Relaxed surfaces of Hf5Mo3O19 (P-1)

Miller indices refer to the conventional cell with roughly a = 24.1 Å, b = 5.1 Å, c = 5.4 Å, alpha = 90.5°, beta = 98.4°, gamma = 95.0°. A slab's termination, or an adsorbate's site, needn't be the most stable one. Unless it was free, the lattice is the bulk crystal's, which may come from another functional.

A (100) slab with H2O added as an adsorbate (2 H, 10 Hf, 6 Mo and 39 O atoms), relaxed in r2SCAN with the first 15 atoms held:
57
Lattice="5.136 0 0 -0.0375 5.3688 0 0 0 38.4619" pbc="T T F"
O 3.293 2.05 5.928
O 1.508 0.607 7.333
O 1.46 3.359 7.406
Mo 2.681 2.017 7.48
O 4.146 0.67 8.096
O 4.101 3.402 8.125
Mo 0.178 4.721 8.146
O 0.879 4.752 9.721
O 2.295 1.913 9.84
O 3.858 0.035 11.145
O 4.532 2.651 11.088
Mo 3.113 1.597 11.389
Hf 0.624 4.218 11.727
O 1.384 0.613 12.454
O 2.181 3.208 12.466
O 3.864 1.549 13.38
O 4.757 4.227 13.417
Hf 0.281 0.699 14.306
Hf 3.198 3.315 14.338
O 1.694 1.977 15.193
O 1.783 4.654 15.186
O 4.329 2.191 15.746
O 4.286 4.88 15.75
Hf 2.847 0.764 16.595
Hf 0.652 3.469 16.602
O 2.117 2.502 17.642
O 1.351 5.187 17.65
O 3.943 0.822 18.33
O 4.672 3.51 18.327
Hf 3.214 2.554 19.376
Hf 0.234 5.233 19.375
O 1.732 1.137 20.233
O 1.742 3.82 20.226
O 4.37 1.349 20.775
O 4.245 4.034 20.789
Hf 2.819 5.354 21.638
Hf 0.637 2.648 21.664
O 2.228 1.793 22.574
O 1.269 4.466 22.579
O 3.893 0.107 23.487
O 4.682 2.705 23.505
Hf 0.241 4.454 24.321
Mo 2.953 1.741 24.489
O 1.572 0.691 24.844
O 2.217 3.291 24.776
O 3.873 1.428 26.055
O 0.017 4.024 26.272
O 2.373 5.042 27.384
O 1.854 2.377 27.566
Mo 1.085 3.926 27.747
Mo 3.663 1.298 28.064
O 5.01 0.232 28.265
O 4.388 2.825 28.426
O 2.749 1.007 29.659
O 1.299 4.061 29.692
H 2.227 0.177 29.822
H 1.615 3.244 30.105

A (100) slab with H2O added as an adsorbate (2 H, 10 Hf, 6 Mo and 39 O atoms), relaxed in r2SCAN with the first 15 atoms held:
57
Lattice="5.136 0 0 -0.0375 5.3688 0 0 0 38.4619" pbc="T T F"
O 3.293 2.05 5.928
O 1.508 0.607 7.333
O 1.46 3.359 7.406
Mo 2.681 2.017 7.48
O 4.146 0.67 8.096
O 4.101 3.402 8.125
Mo 0.178 4.721 8.146
O 0.879 4.752 9.721
O 2.295 1.913 9.84
O 3.858 0.035 11.145
O 4.532 2.651 11.088
Mo 3.113 1.597 11.389
Hf 0.624 4.218 11.727
O 1.384 0.613 12.454
O 2.181 3.208 12.466
O 3.863 1.55 13.38
O 4.757 4.228 13.418
Hf 0.281 0.7 14.306
Hf 3.197 3.317 14.338
O 1.693 1.98 15.194
O 1.783 4.657 15.186
O 4.328 2.195 15.746
O 4.286 4.885 15.75
Hf 2.847 0.769 16.597
Hf 0.652 3.473 16.601
O 2.115 2.507 17.642
O 1.351 5.19 17.65
O 3.942 0.83 18.332
O 4.669 3.518 18.325
Hf 3.211 2.567 19.376
Hf 0.231 5.236 19.374
O 1.729 1.144 20.229
O 1.736 3.825 20.224
O 4.366 1.358 20.778
O 4.239 4.047 20.789
Hf 2.857 0.012 21.636
Hf 0.64 2.644 21.666
O 2.206 1.792 22.588
O 1.265 4.475 22.565
O 3.882 0.126 23.5
O 4.674 2.719 23.514
Hf 0.249 4.479 24.273
Mo 2.95 1.745 24.552
O 2.207 3.3 24.806
O 1.546 0.692 24.867
O 3.8 1.433 26.116
O 0 3.987 26.252
O 2.162 5.153 27.587
O 1.875 2.503 27.694
Mo 0.891 3.958 27.771
Mo 3.538 1.32 28.293
O 4.826 0.108 28.439
O 4.48 2.81 28.561
O 2.726 1.153 29.802
O 1.418 4.032 29.975
H 1.918 4.86 30.14
H 1.978 3.282 30.226

A (100) slab with NH3 added as an adsorbate (3 H, 10 Hf, 6 Mo, 1 N and 38 O atoms), relaxed in r2SCAN with the first 15 atoms held:
58
Lattice="5.136 0 0 -0.0375 5.3688 0 0 0 38.4619" pbc="T T F"
O 3.293 2.05 5.928
O 1.508 0.607 7.333
O 1.46 3.359 7.406
Mo 2.681 2.017 7.48
O 4.146 0.67 8.096
O 4.101 3.402 8.125
Mo 0.178 4.721 8.146
O 0.879 4.752 9.721
O 2.295 1.913 9.84
O 3.858 0.035 11.145
O 4.532 2.651 11.088
Mo 3.113 1.597 11.389
Hf 0.624 4.218 11.727
O 1.384 0.613 12.454
O 2.181 3.208 12.466
O 3.865 1.548 13.38
O 4.757 4.227 13.418
Hf 0.282 0.697 14.307
Hf 3.199 3.313 14.338
O 1.695 1.976 15.194
O 1.784 4.653 15.185
O 4.331 2.189 15.746
O 4.288 4.878 15.751
Hf 2.848 0.762 16.597
Hf 0.655 3.467 16.601
O 2.119 2.499 17.642
O 1.354 5.182 17.651
O 3.945 0.82 18.331
O 4.673 3.507 18.325
Hf 3.216 2.555 19.377
Hf 0.235 5.225 19.375
O 1.733 1.132 20.23
O 1.742 3.814 20.224
O 4.371 1.345 20.778
O 4.245 4.033 20.789
Hf 2.823 5.364 21.635
Hf 0.646 2.63 21.666
O 2.212 1.776 22.589
O 1.274 4.457 22.57
O 3.89 0.107 23.494
O 4.68 2.702 23.513
Hf 0.252 4.462 24.278
Mo 2.96 1.725 24.546
O 2.216 3.279 24.81
O 1.559 0.672 24.867
O 3.826 1.403 26.101
O -0.011 3.986 26.253
O 1.894 2.439 27.649
O 2.231 5.092 27.597
Mo 0.945 3.909 27.742
Mo 3.579 1.282 28.271
O 4.882 0.096 28.434
O 4.493 2.795 28.523
O 2.779 1.153 29.794
N 1.354 3.917 29.977
H 1.881 3.08 30.227
H 1.881 4.764 30.202
H 0.477 3.92 30.482

A (100) slab (10 Hf, 6 Mo and 38 O atoms), relaxed in r2SCAN with the first 15 atoms held:
54
Lattice="5.136 0 0 -0.0375 5.3688 0 0 0 38.4619" pbc="T T F"
O 3.293 2.05 5.928
O 1.508 0.607 7.333
O 1.46 3.359 7.406
Mo 2.681 2.017 7.48
O 4.146 0.67 8.096
O 4.101 3.402 8.125
Mo 0.178 4.721 8.146
O 0.879 4.752 9.721
O 2.295 1.913 9.84
O 3.858 0.035 11.145
O 4.532 2.651 11.088
Mo 3.113 1.597 11.389
Hf 0.624 4.218 11.727
O 1.384 0.613 12.454
O 2.181 3.208 12.466
O 3.864 1.549 13.379
O 4.757 4.227 13.418
Hf 0.282 0.698 14.306
Hf 3.198 3.314 14.337
O 1.695 1.977 15.193
O 1.784 4.654 15.183
O 4.331 2.19 15.746
O 4.287 4.881 15.751
Hf 2.849 0.765 16.597
Hf 0.654 3.469 16.598
O 2.121 2.507 17.638
O 1.35 5.188 17.647
O 3.94 0.822 18.333
O 4.675 3.509 18.324
Hf 3.213 2.564 19.374
Hf 0.235 5.228 19.372
O 1.731 1.139 20.225
O 1.74 3.819 20.222
O 4.367 1.351 20.778
O 4.242 4.043 20.788
Hf 2.863 0.013 21.631
Hf 0.643 2.63 21.667
O 2.198 1.777 22.593
O 1.269 4.468 22.557
O 3.879 0.115 23.502
O 4.681 2.713 23.514
Hf 0.262 4.478 24.244
Mo 2.946 1.724 24.581
O 2.216 3.291 24.83
O 1.521 0.681 24.883
O 3.771 1.391 26.125
O 0.02 3.914 26.243
Mo 0.72 3.941 27.819
O 1.943 5.253 27.842
O 1.923 2.619 27.868
Mo 3.393 1.279 28.483
O 4.563 2.695 28.631
O 4.582 5.312 28.555
O 2.783 1.244 30.035
